Relaxed structures from a DFT study of an S vacancy near the interface of h-BN on monolayer MoS2

They can include metastable forms and reference structures, such as a clean host or a free molecule. Learned potentials proposed many of the starting structures, and made any amorphous part.

A periodic cell (B126Mo26N126S51, charge -1, net moment 1 μB), relaxed in r2SCAN+rVV10:
329
Lattice="11.4384 0 0 0 19.8119 0 0 0 16.3476" pbc="T T T"
S 1.368 0.636 1.524
S 9.733 1.391 1.517
S 6.636 2.15 1.527
S 8.842 4.429 1.545
S 10.169 9.709 1.547
S 7.068 10.466 1.524
S 3.992 11.229 1.513
S 0.92 11.988 1.512
S 9.276 12.764 1.508
S 6.194 13.533 1.499
S 3.112 14.3 1.496
S 0.038 15.063 1.496
S 8.399 15.835 1.494
S 5.315 16.606 1.493
S 2.236 17.371 1.496
S 10.603 18.135 1.499
S 7.521 18.904 1.5
S 4.435 19.681 1.508
S 3.554 2.993 1.573
S 0.536 3.739 1.58
S 5.707 5.202 1.563
S 11.102 6.687 1.571
S 7.953 7.442 1.558
S 4.829 8.129 1.56
S 1.815 8.87 1.56
Mo 6.634 15.326 3.046
Mo 3.554 16.089 3.046
Mo 0.478 16.851 3.048
Mo 8.839 17.617 3.048
Mo 5.756 18.387 3.05
Mo 11.043 0.098 3.063
Mo 7.965 0.863 3.064
Mo 4.879 1.634 3.083
Mo 1.809 2.404 3.103
Mo 10.17 3.155 3.095
Mo 7.079 3.914 3.099
Mo 9.288 6.192 3.114
Mo 6.19 6.938 3.126
Mo 3.107 7.624 3.148
Mo 0.05 8.453 3.125
Mo 8.396 9.225 3.095
Mo 5.304 9.97 3.081
Mo 2.243 10.726 3.076
Mo 10.597 11.507 3.073
Mo 7.51 12.266 3.062
Mo 4.432 13.029 3.053
Mo 1.356 13.79 3.052
Mo 9.714 14.559 3.05
Mo 2.679 19.147 3.059
Mo 4.024 4.712 3.19
Mo 0.926 5.473 3.2
S 1.362 0.594 4.624
S 9.722 1.359 4.625
S 6.645 2.118 4.63
S 7.063 10.5 4.632
S 3.994 11.258 4.619
S 0.924 12.018 4.618
S 9.271 12.787 4.614
S 6.19 13.548 4.606
S 3.113 14.309 4.602
S 0.038 15.068 4.602
S 8.396 15.836 4.601
S 5.314 16.602 4.599
S 2.236 17.358 4.603
S 10.599 18.12 4.605
S 7.52 18.887 4.605
S 4.441 19.648 4.615
S 3.569 2.877 4.675
S 0.479 3.637 4.683
S 8.844 4.405 4.652
S 5.786 5.161 4.703
S 2.684 5.917 4.733
S 11.02 6.702 4.712
S 7.961 7.462 4.665
S 4.858 8.215 4.672
S 1.825 8.966 4.669
S 10.155 9.751 4.65
B 0.938 11.916 7.949
B 0.12 14.275 7.946
N 1.483 14.747 7.936
B 1.755 16.162 7.926
N 3.118 16.633 7.947
B 10.741 16.634 7.941
N 0.665 17.105 7.913
B 3.389 18.049 7.94
B 0.938 18.522 7.917
N 2.3 18.993 7.926
B 9.925 18.993 7.941
N 11.287 19.465 7.932
B 5.023 0.124 7.954
N 8.836 0.124 7.95
B 2.572 0.598 7.961
N 6.385 0.596 7.952
B 0.122 1.069 7.975
N 3.933 1.069 7.97
N 1.483 1.541 8.001
B 9.109 1.54 7.969
B 6.657 2.012 7.961
N 10.471 2.012 8.004
B 4.205 2.484 8
N 8.02 2.483 7.974
N 5.567 2.955 7.986
B 8.293 3.898 8
B 5.84 4.37 8
N 9.654 4.369 8.047
N 7.202 4.841 7.996
N 4.75 5.313 8.035
B 7.475 6.256 7.99
B 5.022 6.727 8.008
N 8.837 6.727 8.009
N 6.384 7.199 7.976
B 0.121 7.67 8.048
N 3.933 7.671 8.021
N 1.482 8.142 8.045
B 9.109 8.142 7.989
B 6.657 8.614 7.964
N 10.47 8.613 8.006
B 4.206 9.085 7.984
N 8.02 9.086 7.964
B 1.755 9.556 7.989
N 5.568 9.558 7.968
N 3.117 10.029 7.977
B 10.742 10.029 7.976
N 0.665 10.501 7.966
B 8.291 10.502 7.975
B 5.841 10.973 7.983
N 9.653 10.974 7.974
B 3.39 11.444 7.968
N 7.202 11.446 7.997
N 4.752 11.917 7.991
N 2.3 12.388 7.953
B 9.925 12.389 7.977
B 7.474 12.861 8.02
N 11.287 12.86 7.954
B 5.024 13.332 8.01
N 8.836 13.333 8.015
B 2.573 13.803 7.955
N 6.385 13.804 8.043
N 3.935 14.275 7.993
B 9.107 14.747 8.005
B 6.657 15.219 8.036
N 10.469 15.219 7.966
B 4.207 15.69 7.987
N 8.018 15.691 8.03
N 5.568 16.162 8.021
B 8.29 17.105 7.991
B 5.84 17.576 7.989
N 9.652 17.577 7.956
N 7.201 18.048 7.987
N 4.751 18.52 7.961
B 7.474 19.464 7.957
B 1.755 2.956 8.055
N 3.116 3.427 8.061
B 10.744 3.426 8.05
N 0.666 3.898 8.099
B 3.388 4.842 8.071
B 0.938 5.312 8.108
N 2.299 5.784 8.113
B 9.927 5.784 8.051
N 11.287 6.255 8.094
B 2.571 7.198 8.061
N 5.022 0.122 11.25
B 8.835 0.123 11.248
B 2.298 12.386 11.25
N 9.924 12.386 11.248
N 7.473 12.858 11.244
B 11.286 12.858 11.246
N 5.022 13.33 11.241
B 8.835 13.33 11.242
N 2.571 13.802 11.239
B 6.384 13.802 11.239
N 0.12 14.273 11.236
B 3.932 14.273 11.237
B 1.481 14.745 11.235
N 9.107 14.745 11.235
N 6.656 15.217 11.233
B 10.469 15.217 11.234
N 4.205 15.689 11.232
B 8.018 15.689 11.233
N 1.754 16.16 11.232
B 5.567 16.16 11.233
B 3.115 16.632 11.233
N 10.741 16.632 11.232
B 0.664 17.104 11.234
N 8.29 17.104 11.233
N 5.839 17.576 11.235
B 9.652 17.576 11.235
N 3.388 18.047 11.237
B 7.201 18.047 11.236
N 0.937 18.519 11.239
B 4.75 18.519 11.24
B 2.299 18.991 11.243
N 9.924 18.991 11.241
N 7.473 19.463 11.244
B 11.286 19.463 11.245
N 2.571 0.594 11.255
B 6.384 0.594 11.253
N 0.12 1.065 11.258
B 3.933 1.066 11.26
B 1.482 1.537 11.265
N 9.107 1.537 11.26
N 6.656 2.009 11.265
B 10.469 2.009 11.266
N 4.205 2.48 11.275
B 8.018 2.481 11.269
N 1.754 2.952 11.281
B 5.566 2.952 11.276
B 3.115 3.424 11.285
N 10.741 3.424 11.281
B 0.664 3.896 11.288
N 8.29 3.896 11.28
N 5.839 4.367 11.287
B 9.652 4.367 11.285
N 3.388 4.839 11.297
B 7.2 4.839 11.286
N 0.937 5.311 11.298
B 4.749 5.311 11.294
B 2.298 5.782 11.298
N 9.924 5.783 11.291
N 7.473 6.254 11.288
B 11.286 6.254 11.295
N 5.022 6.726 11.294
B 8.835 6.726 11.288
N 2.571 7.198 11.299
B 6.383 7.198 11.288
N 0.12 7.67 11.292
B 3.932 7.669 11.292
B 1.481 8.141 11.291
N 9.107 8.141 11.283
N 6.656 8.613 11.28
B 10.469 8.613 11.282
N 4.205 9.085 11.281
B 8.018 9.084 11.276
N 1.754 9.557 11.279
B 5.566 9.556 11.274
B 3.115 10.028 11.273
N 10.741 10.028 11.271
B 0.665 10.5 11.268
N 8.29 10.5 11.264
N 5.839 10.971 11.261
B 9.652 10.971 11.261
N 3.388 11.443 11.258
B 7.201 11.443 11.256
N 0.937 11.915 11.254
B 4.75 11.915 11.253
N 6.383 13.799 14.429
B 6.654 15.213 14.426
N 8.015 15.685 14.429
N 5.565 16.156 14.437
B 5.02 0.119 14.542
N 8.833 0.118 14.539
B 2.569 0.592 14.542
N 6.382 0.59 14.55
B 0.119 1.064 14.53
N 3.931 1.063 14.543
N 1.481 1.535 14.518
B 9.107 1.534 14.543
N 10.469 2.006 14.517
B 4.203 2.479 14.545
B 1.753 2.951 14.506
N 3.114 3.422 14.516
B 10.741 3.422 14.506
N 0.664 3.893 14.486
N 9.652 4.364 14.52
B 3.386 4.836 14.546
B 0.935 5.308 14.515
B 9.924 5.779 14.532
N 11.285 6.25 14.509
B 0.118 7.665 14.539
N 1.479 8.137 14.542
B 5.838 10.969 14.54
N 9.65 10.97 14.549
B 3.387 11.44 14.547
N 7.2 11.442 14.517
N 4.749 11.913 14.512
N 2.298 12.384 14.542
B 9.922 12.384 14.521
B 7.471 12.856 14.469
N 11.284 12.856 14.534
B 5.021 13.327 14.47
N 8.833 13.328 14.468
B 2.571 13.799 14.518
B 0.118 14.271 14.524
N 3.932 14.27 14.473
N 1.48 14.742 14.528
B 9.104 14.742 14.462
N 10.466 15.214 14.496
B 4.204 15.685 14.473
B 1.753 16.157 14.534
N 3.115 16.628 14.514
B 10.739 16.629 14.52
N 0.662 17.1 14.549
B 8.288 17.1 14.472
B 5.837 17.571 14.478
N 9.649 17.572 14.508
B 3.387 18.043 14.531
N 7.199 18.043 14.482
N 4.748 18.515 14.516
B 9.922 18.987 14.536
B 7.471 19.458 14.529
N 11.285 19.459 14.549
B 6.655 2.006 14.566
N 8.017 2.477 14.557
N 5.565 2.95 14.563
B 8.29 3.893 14.556
B 5.837 4.365 14.572
N 7.2 4.836 14.576
N 4.748 5.308 14.562
N 2.297 5.78 14.55
B 7.472 6.251 14.587
B 5.02 6.723 14.583
N 8.834 6.722 14.566
B 2.569 7.194 14.558
N 6.382 7.195 14.6
N 3.93 7.667 14.57
B 9.106 8.137 14.575
B 6.655 8.61 14.597
N 10.468 8.609 14.556
B 4.203 9.081 14.578
N 8.017 9.082 14.587
B 1.752 9.552 14.563
N 5.565 9.555 14.583
N 3.114 10.025 14.568
B 10.739 10.024 14.563
N 0.663 10.497 14.563
B 8.289 10.498 14.556
B 0.935 11.912 14.555
B 0.935 18.516 14.555
N 2.298 18.987 14.554

A periodic cell (B126Mo26N126S51, charge -1, net moment 1 μB), relaxed in r2SCAN+rVV10:
329
Lattice="11.4384 0 0 0 19.8119 0 0 0 16.3476" pbc="T T T"
S 1.685 0.545 1.524
S 10.053 1.303 1.506
S 6.949 2.062 1.516
S 3.853 2.873 1.544
S 0.878 3.632 1.546
S 9.158 4.344 1.519
S 8.273 7.363 1.537
S 10.489 9.634 1.539
S 7.385 10.392 1.522
S 4.309 11.155 1.523
S 1.236 11.92 1.516
S 9.594 12.689 1.51
S 6.512 13.454 1.505
S 3.431 14.222 1.502
S 0.353 14.988 1.501
S 8.716 15.754 1.497
S 5.635 16.522 1.498
S 2.554 17.289 1.502
S 10.918 18.052 1.5
S 7.839 18.818 1.498
S 4.753 19.589 1.507
S 5.988 5.1 1.567
S 0.014 6.605 1.554
S 5.124 8.072 1.571
S 2.129 8.823 1.552
Mo 11.359 0.016 3.061
Mo 8.283 0.782 3.056
Mo 5.193 1.543 3.076
Mo 2.13 2.313 3.102
Mo 10.494 3.078 3.069
Mo 7.393 3.828 3.081
Mo 1.322 5.368 3.136
Mo 9.619 6.103 3.083
Mo 6.505 6.858 3.102
Mo 0.377 8.38 3.114
Mo 8.716 9.144 3.083
Mo 5.626 9.896 3.088
Mo 2.553 10.661 3.085
Mo 10.915 11.431 3.074
Mo 7.83 12.187 3.064
Mo 4.751 12.953 3.062
Mo 1.671 13.718 3.058
Mo 10.031 14.482 3.055
Mo 6.954 15.245 3.051
Mo 3.873 16.009 3.053
Mo 0.794 16.773 3.054
Mo 9.156 17.537 3.05
Mo 6.077 18.303 3.052
Mo 2.998 19.063 3.063
Mo 4.281 4.562 3.178
Mo 3.395 7.619 3.183
S 1.675 0.509 4.628
S 10.042 1.289 4.613
S 6.964 2.042 4.62
S 9.165 4.327 4.625
S 8.287 7.367 4.638
S 10.471 9.664 4.642
S 7.392 10.417 4.631
S 4.315 11.182 4.628
S 1.232 11.951 4.626
S 9.589 12.708 4.617
S 6.513 13.467 4.612
S 3.431 14.232 4.611
S 0.351 14.994 4.608
S 8.714 15.758 4.605
S 5.636 16.521 4.604
S 2.553 17.279 4.61
S 10.912 18.043 4.608
S 7.84 18.811 4.605
S 4.762 19.564 4.616
S 3.891 2.779 4.682
S 0.803 3.587 4.654
S 6.089 5.084 4.67
S 3.02 5.851 4.718
S 11.377 6.593 4.664
S 5.206 8.135 4.674
S 2.118 8.92 4.692
N 8.74 0.147 7.941
N 11.191 12.882 7.945
B 0.025 14.297 7.944
N 10.373 15.241 7.935
B 10.646 16.656 7.921
N 0.57 17.127 7.923
N 9.556 17.6 7.921
B 0.842 18.544 7.926
N 2.204 19.015 7.946
B 9.829 19.016 7.923
B 7.378 19.487 7.947
N 11.191 19.488 7.926
B 4.926 0.146 7.956
B 2.475 0.619 7.958
N 6.289 0.618 7.95
B 0.025 1.092 7.971
N 3.837 1.09 7.96
N 1.386 1.563 7.987
B 9.013 1.563 7.977
B 6.562 2.034 7.964
N 10.374 2.034 8.009
B 4.109 2.506 7.975
N 7.924 2.506 7.993
B 1.658 2.978 8.026
N 5.472 2.977 7.973
N 3.02 3.45 8.015
B 8.196 3.921 8.027
B 5.745 4.393 7.99
B 3.292 4.865 8.021
N 7.107 4.863 8.017
N 4.654 5.335 7.997
B 7.379 6.278 8.01
N 8.74 6.749 8.04
B 4.927 6.75 7.982
B 2.475 7.221 8.022
N 6.289 7.221 7.98
B 0.024 7.692 8.042
N 3.837 7.693 7.985
N 1.386 8.165 8.024
B 9.012 8.164 8.005
B 6.561 8.636 7.967
N 10.374 8.636 8.012
B 4.11 9.108 7.971
N 7.923 9.108 7.973
B 1.659 9.579 7.984
N 5.472 9.581 7.965
N 3.021 10.053 7.978
B 10.646 10.051 7.971
N 0.569 10.523 7.966
B 8.195 10.524 7.967
B 5.744 10.996 7.985
N 9.556 10.996 7.958
B 3.294 11.467 7.989
N 7.106 11.469 7.986
B 0.843 11.938 7.958
N 4.655 11.94 8.012
N 2.205 12.411 7.985
B 9.829 12.411 7.952
B 7.377 12.883 8
B 4.927 13.355 8.033
N 8.739 13.355 7.976
B 2.477 13.826 7.997
N 6.289 13.827 8.04
N 3.838 14.298 8.039
N 1.387 14.769 7.968
B 9.011 14.77 7.964
B 6.56 15.241 8.025
B 4.11 15.712 8.027
N 7.921 15.713 7.991
B 1.66 16.184 7.96
N 5.471 16.184 8.036
N 3.021 16.655 7.995
B 8.194 17.128 7.957
B 5.743 17.599 7.994
B 3.293 18.071 7.971
N 7.105 18.071 7.968
N 4.654 18.542 7.979
B 10.647 3.449 8.056
N 0.569 3.921 8.078
N 9.557 4.391 8.073
B 0.841 5.336 8.081
N 2.202 5.807 8.062
B 9.83 5.807 8.071
N 11.19 6.278 8.09
N 4.924 0.146 11.248
B 8.736 0.147 11.244
B 6.285 0.618 11.25
N 9.826 12.411 11.249
N 7.375 12.882 11.246
B 11.188 12.882 11.246
N 4.924 13.354 11.245
B 8.736 13.354 11.243
N 2.472 13.826 11.242
B 6.285 13.826 11.242
N 0.021 14.297 11.238
B 3.834 14.297 11.24
B 1.383 14.769 11.238
N 9.009 14.769 11.236
N 6.558 15.241 11.236
B 10.37 15.241 11.235
N 4.106 15.713 11.235
B 7.92 15.713 11.234
N 1.655 16.184 11.234
B 5.468 16.184 11.235
B 3.017 16.656 11.235
N 10.643 16.656 11.233
B 0.566 17.128 11.235
N 8.192 17.128 11.233
N 5.741 17.6 11.236
B 9.553 17.6 11.234
N 3.29 18.071 11.238
B 7.102 18.072 11.236
N 0.838 18.543 11.239
B 4.651 18.543 11.24
B 2.2 19.015 11.243
N 9.826 19.015 11.238
N 7.375 19.487 11.242
B 11.188 19.487 11.243
N 2.473 0.618 11.253
N 0.021 1.089 11.253
B 3.834 1.09 11.257
B 1.383 1.562 11.26
N 9.009 1.561 11.254
N 6.558 2.033 11.261
B 10.371 2.033 11.259
N 4.107 2.505 11.27
B 7.919 2.505 11.262
N 1.656 2.976 11.274
B 5.468 2.977 11.271
B 3.017 3.448 11.279
N 10.643 3.448 11.271
B 0.566 3.92 11.278
N 8.191 3.92 11.272
N 5.74 4.391 11.281
B 9.553 4.392 11.275
N 3.29 4.863 11.29
B 7.102 4.863 11.278
N 0.839 5.335 11.288
B 4.651 5.335 11.288
B 2.2 5.807 11.29
N 9.826 5.807 11.281
N 7.374 6.278 11.282
B 11.188 6.278 11.285
N 4.924 6.75 11.289
B 8.736 6.75 11.28
N 2.473 7.222 11.292
B 6.285 7.222 11.283
N 0.021 7.694 11.284
B 3.834 7.694 11.288
B 1.383 8.165 11.285
N 9.009 8.165 11.276
N 6.558 8.637 11.277
B 10.37 8.637 11.276
N 4.107 9.109 11.28
B 7.92 9.108 11.272
N 1.655 9.581 11.276
B 5.468 9.58 11.273
B 3.017 10.052 11.272
N 10.643 10.052 11.267
B 0.566 10.524 11.266
N 8.192 10.524 11.262
N 5.741 10.995 11.262
B 9.554 10.995 11.259
N 3.29 11.467 11.26
B 7.103 11.467 11.256
N 0.838 11.939 11.254
B 4.651 11.939 11.255
B 2.2 12.411 11.252
N 6.281 13.826 14.44
N 3.831 14.297 14.436
B 6.553 15.24 14.442
B 4.103 15.711 14.441
N 5.464 16.183 14.428
B 4.919 0.145 14.54
N 8.733 0.146 14.537
B 2.468 0.618 14.545
N 6.281 0.617 14.545
B 0.018 1.091 14.525
N 1.379 1.562 14.526
B 9.006 1.562 14.519
N 10.367 2.034 14.494
N 7.917 2.505 14.522
B 1.651 2.977 14.523
B 10.639 3.449 14.478
N 0.562 3.92 14.485
B 8.189 3.92 14.512
N 9.55 4.391 14.467
N 7.1 4.862 14.547
B 0.834 5.335 14.516
B 9.822 5.806 14.487
N 11.184 6.277 14.49
N 8.733 6.749 14.514
B 0.017 7.692 14.529
B 9.005 8.164 14.541
N 10.366 8.636 14.535
B 5.737 10.996 14.541
B 3.287 11.467 14.533
N 7.098 11.468 14.527
B 0.835 11.938 14.548
N 4.648 11.94 14.5
N 2.197 12.411 14.516
B 9.821 12.411 14.543
B 7.37 12.883 14.492
N 11.184 12.882 14.544
B 4.92 13.354 14.455
N 8.732 13.355 14.508
B 2.47 13.825 14.484
B 0.018 14.297 14.53
N 1.38 14.768 14.501
B 9.004 14.769 14.505
N 10.366 15.24 14.53
N 7.914 15.712 14.472
B 1.653 16.183 14.506
N 3.014 16.654 14.472
B 10.639 16.655 14.542
N 0.563 17.126 14.542
B 8.187 17.127 14.505
B 5.736 17.598 14.475
N 9.549 17.599 14.542
B 3.286 18.07 14.505
N 7.097 18.07 14.499
B 0.835 18.542 14.548
N 4.647 18.541 14.5
N 2.197 19.013 14.538
B 9.822 19.015 14.547
B 7.37 19.485 14.532
N 3.83 1.089 14.554
B 6.555 2.033 14.554
B 4.102 2.505 14.567
N 5.465 2.976 14.573
N 3.013 3.448 14.55
B 5.737 4.391 14.579
B 3.285 4.863 14.58
N 4.647 5.334 14.595
N 2.195 5.806 14.574
B 7.372 6.277 14.555
B 4.92 6.75 14.605
B 2.468 7.221 14.583
N 6.282 7.221 14.594
N 3.83 7.693 14.603
N 1.378 8.164 14.556
B 6.554 8.636 14.588
B 4.103 9.108 14.594
N 7.916 9.108 14.565
B 1.651 9.579 14.57
N 5.465 9.581 14.587
N 3.014 10.053 14.573
B 10.639 10.051 14.559
N 0.562 10.523 14.561
B 8.188 10.524 14.556
N 9.549 10.995 14.556
N 11.184 19.486 14.55

A periodic cell (B126Mo26N126S51), relaxed in r2SCAN+rVV10:
329
Lattice="11.4384 0 0 0 19.8119 0 0 0 16.3476" pbc="T T T"
S 1.664 0.744 1.526
S 10.026 1.491 1.509
S 6.925 2.249 1.511
S 9.126 4.531 1.526
S 10.471 9.809 1.55
S 7.37 10.575 1.528
S 4.293 11.342 1.519
S 1.219 12.1 1.518
S 9.579 12.872 1.515
S 6.498 13.642 1.506
S 3.414 14.411 1.502
S 0.338 15.174 1.502
S 8.701 15.941 1.498
S 5.617 16.712 1.497
S 2.536 17.48 1.502
S 10.9 18.241 1.502
S 7.817 19.005 1.498
S 4.73 19.783 1.505
S 3.828 3.084 1.553
S 0.836 3.822 1.558
S 5.974 5.304 1.561
S 11.411 6.781 1.571
S 8.24 7.545 1.552
S 5.121 8.25 1.565
S 2.117 8.989 1.565
Mo 11.336 0.208 3.063
Mo 8.256 0.97 3.057
Mo 5.17 1.744 3.071
Mo 2.103 2.519 3.107
Mo 10.459 3.263 3.078
Mo 7.359 4.014 3.081
Mo 9.583 6.285 3.097
Mo 6.469 7.04 3.12
Mo 0.359 8.548 3.123
Mo 8.693 9.323 3.094
Mo 5.604 10.079 3.086
Mo 2.542 10.837 3.082
Mo 10.899 11.61 3.078
Mo 7.813 12.372 3.068
Mo 4.734 13.14 3.061
Mo 1.656 13.9 3.059
Mo 10.016 14.667 3.057
Mo 6.937 15.435 3.052
Mo 3.855 16.2 3.052
Mo 0.777 16.961 3.054
Mo 9.137 17.726 3.051
Mo 6.055 18.496 3.051
Mo 2.977 19.258 3.062
Mo 4.255 4.81 3.152
Mo 1.269 5.546 3.158
Mo 3.404 7.754 3.158
S 1.656 0.704 4.628
S 10.012 1.471 4.619
S 6.934 2.227 4.621
S 9.125 4.508 4.637
S 10.456 9.843 4.649
S 7.369 10.603 4.636
S 4.295 11.369 4.628
S 1.221 12.128 4.626
S 9.575 12.893 4.62
S 6.496 13.658 4.613
S 3.415 14.421 4.61
S 0.337 15.18 4.609
S 8.698 15.947 4.607
S 5.618 16.713 4.604
S 2.536 17.47 4.609
S 10.894 18.231 4.609
S 7.817 18.997 4.605
S 4.739 19.762 4.614
S 3.872 3.005 4.667
S 0.766 3.769 4.671
S 6.038 5.255 4.675
S 2.977 6.034 4.725
S 11.34 6.775 4.683
S 8.255 7.552 4.655
S 5.155 8.323 4.678
S 2.122 9.076 4.678
B 4.936 0.09 7.942
N 8.749 0.091 7.946
N 6.298 0.562 7.939
N 11.2 12.826 7.949
B 0.034 14.242 7.939
N 10.382 15.185 7.926
B 1.669 16.128 7.937
B 10.655 16.6 7.911
N 0.579 17.072 7.904
B 8.203 17.072 7.946
N 9.565 17.544 7.913
B 3.302 18.015 7.945
N 7.114 18.015 7.947
B 0.851 18.488 7.922
N 4.663 18.487 7.947
N 2.213 18.959 7.934
B 9.838 18.96 7.929
B 7.387 19.431 7.939
N 11.2 19.432 7.938
B 2.484 0.563 7.964
B 0.034 1.035 7.994
N 3.846 1.035 7.957
N 1.396 1.507 8.008
B 9.022 1.506 7.989
B 6.571 1.978 7.964
N 10.384 1.978 8.03
B 4.118 2.45 7.983
N 7.933 2.449 7.994
B 1.667 2.921 8.048
N 5.481 2.921 7.972
N 3.029 3.393 8.029
B 8.206 3.864 8.022
B 5.753 4.336 7.986
B 3.301 4.808 8.029
N 7.116 4.807 8
N 4.663 5.279 7.993
B 7.388 6.222 7.996
B 4.936 6.694 7.982
N 8.749 6.693 8.02
B 2.484 7.165 8.022
N 6.298 7.165 7.97
B 0.033 7.636 8.032
N 3.846 7.638 7.987
N 1.395 8.108 8.016
B 9.021 8.108 7.998
B 6.57 8.582 7.976
N 10.383 8.58 7.999
B 4.119 9.053 7.987
N 7.932 9.053 7.978
B 1.668 9.524 7.989
N 5.481 9.525 7.986
N 3.03 9.997 7.992
B 10.655 9.996 7.974
N 0.579 10.467 7.968
B 8.204 10.469 7.986
B 5.753 10.941 8.014
N 9.566 10.94 7.97
B 3.303 11.412 8.006
N 7.115 11.413 8.014
B 0.852 11.883 7.965
N 4.665 11.884 8.034
N 2.214 12.355 7.99
B 9.838 12.355 7.966
B 7.387 12.828 8.021
B 4.937 13.299 8.043
N 8.748 13.299 7.99
B 2.486 13.77 7.991
N 6.298 13.771 8.049
N 3.847 14.242 8.029
N 1.397 14.713 7.95
B 9.02 14.713 7.966
B 6.569 15.185 8.018
B 4.119 15.656 8.004
N 7.931 15.657 7.982
N 5.48 16.128 8.01
N 3.03 16.599 7.961
B 5.753 17.543 7.967
B 10.656 3.392 8.07
N 0.578 3.864 8.092
N 9.566 4.335 8.068
B 0.85 5.279 8.084
B 9.838 5.75 8.06
N 2.211 5.751 8.06
N 11.199 6.222 8.078
N 4.932 0.09 11.243
B 8.745 0.09 11.241
N 2.481 0.561 11.249
B 6.294 0.562 11.246
N 7.383 12.826 11.25
N 4.932 13.298 11.246
B 8.745 13.298 11.246
N 2.481 13.769 11.243
B 6.294 13.769 11.243
N 0.03 14.241 11.239
B 3.843 14.241 11.24
B 1.392 14.713 11.237
N 9.018 14.713 11.236
N 6.566 15.185 11.234
B 10.379 15.184 11.234
N 4.115 15.656 11.232
B 7.928 15.656 11.232
N 1.664 16.128 11.231
B 5.477 16.128 11.231
B 3.026 16.6 11.231
N 10.651 16.6 11.229
B 0.575 17.071 11.23
N 8.2 17.072 11.229
N 5.749 17.544 11.23
B 9.562 17.543 11.23
N 3.298 18.015 11.232
B 7.111 18.015 11.232
N 0.847 18.486 11.234
B 4.66 18.487 11.235
B 2.209 18.958 11.238
N 9.834 18.958 11.234
N 7.383 19.43 11.237
B 11.196 19.43 11.239
N 0.03 1.033 11.251
B 3.843 1.033 11.254
B 1.392 1.505 11.259
N 9.017 1.505 11.252
N 6.566 1.977 11.259
B 10.379 1.977 11.26
N 4.115 2.448 11.27
B 7.928 2.448 11.263
N 1.664 2.92 11.276
B 5.477 2.92 11.272
B 3.026 3.392 11.282
N 10.651 3.392 11.275
B 0.575 3.864 11.283
N 8.2 3.864 11.276
N 5.749 4.335 11.285
B 9.562 4.335 11.281
N 3.298 4.807 11.296
B 7.111 4.807 11.284
N 0.847 5.279 11.296
B 4.66 5.279 11.294
B 2.209 5.75 11.299
N 9.834 5.751 11.29
N 7.383 6.222 11.29
B 11.196 6.222 11.295
N 4.932 6.694 11.298
B 8.745 6.694 11.29
N 2.481 7.166 11.303
B 6.294 7.165 11.293
N 0.03 7.638 11.296
B 3.843 7.637 11.299
B 1.392 8.109 11.296
N 9.017 8.109 11.288
N 6.566 8.581 11.288
B 10.379 8.581 11.288
N 4.115 9.052 11.29
B 7.928 9.052 11.282
N 1.664 9.524 11.287
B 5.477 9.524 11.283
B 3.026 9.996 11.281
N 10.652 9.996 11.277
B 0.575 10.468 11.275
N 8.2 10.467 11.271
N 5.749 10.939 11.269
B 9.562 10.939 11.267
N 3.298 11.411 11.266
B 7.111 11.411 11.263
N 0.847 11.883 11.26
B 4.66 11.883 11.26
B 2.209 12.354 11.256
N 9.834 12.354 11.254
B 11.196 12.826 11.25
B 4.926 13.295 14.447
N 6.288 13.767 14.433
N 3.837 14.238 14.445
B 6.559 15.181 14.447
N 5.47 16.125 14.448
B 4.926 0.087 14.543
N 8.739 0.088 14.525
B 2.474 0.56 14.53
N 6.288 0.559 14.547
B 0.024 1.032 14.499
N 3.836 1.031 14.546
N 1.385 1.504 14.502
B 9.012 1.503 14.504
N 10.374 1.975 14.475
N 7.923 2.446 14.52
B 1.657 2.918 14.507
N 3.018 3.39 14.543
B 10.645 3.39 14.475
N 0.568 3.862 14.486
B 8.195 3.861 14.523
N 9.556 4.332 14.486
B 0.84 5.276 14.533
B 9.828 5.747 14.519
N 11.189 6.219 14.527
B 5.743 10.938 14.528
B 3.293 11.409 14.528
N 7.105 11.41 14.514
N 4.654 11.88 14.486
N 2.204 12.352 14.518
B 9.827 12.353 14.541
B 7.376 12.824 14.478
N 11.19 12.824 14.548
N 8.738 13.296 14.501
B 2.476 13.767 14.491
B 0.024 14.239 14.537
N 1.387 14.71 14.518
B 9.01 14.711 14.504
N 10.372 15.182 14.537
B 4.109 15.653 14.459
N 7.921 15.654 14.479
B 1.659 16.125 14.523
N 3.02 16.596 14.498
B 10.645 16.597 14.546
B 8.193 17.068 14.511
B 5.742 17.539 14.493
N 9.555 17.541 14.542
B 3.292 18.011 14.52
N 7.104 18.012 14.511
B 0.841 18.484 14.543
N 4.653 18.483 14.52
N 2.203 18.956 14.538
B 9.828 18.956 14.534
B 7.377 19.427 14.531
N 11.19 19.429 14.531
B 6.561 1.974 14.55
B 4.108 2.446 14.556
N 5.471 2.917 14.573
B 5.743 4.332 14.586
B 3.291 4.804 14.583
N 7.106 4.803 14.571
N 4.653 5.276 14.607
N 2.201 5.747 14.592
B 7.378 6.219 14.584
B 4.926 6.691 14.621
N 8.739 6.69 14.556
B 2.474 7.163 14.605
N 6.288 7.163 14.62
B 0.023 7.634 14.564
N 3.836 7.635 14.623
N 1.384 8.106 14.588
B 9.011 8.106 14.574
B 6.56 8.579 14.601
N 10.372 8.578 14.573
B 4.109 9.05 14.6
N 7.922 9.05 14.585
B 1.657 9.522 14.586
N 5.471 9.523 14.588
N 3.02 9.994 14.58
B 10.645 9.993 14.578
N 0.569 10.465 14.579
B 8.193 10.466 14.557
N 9.555 10.938 14.564
B 0.842 11.881 14.553
N 0.569 17.069 14.553
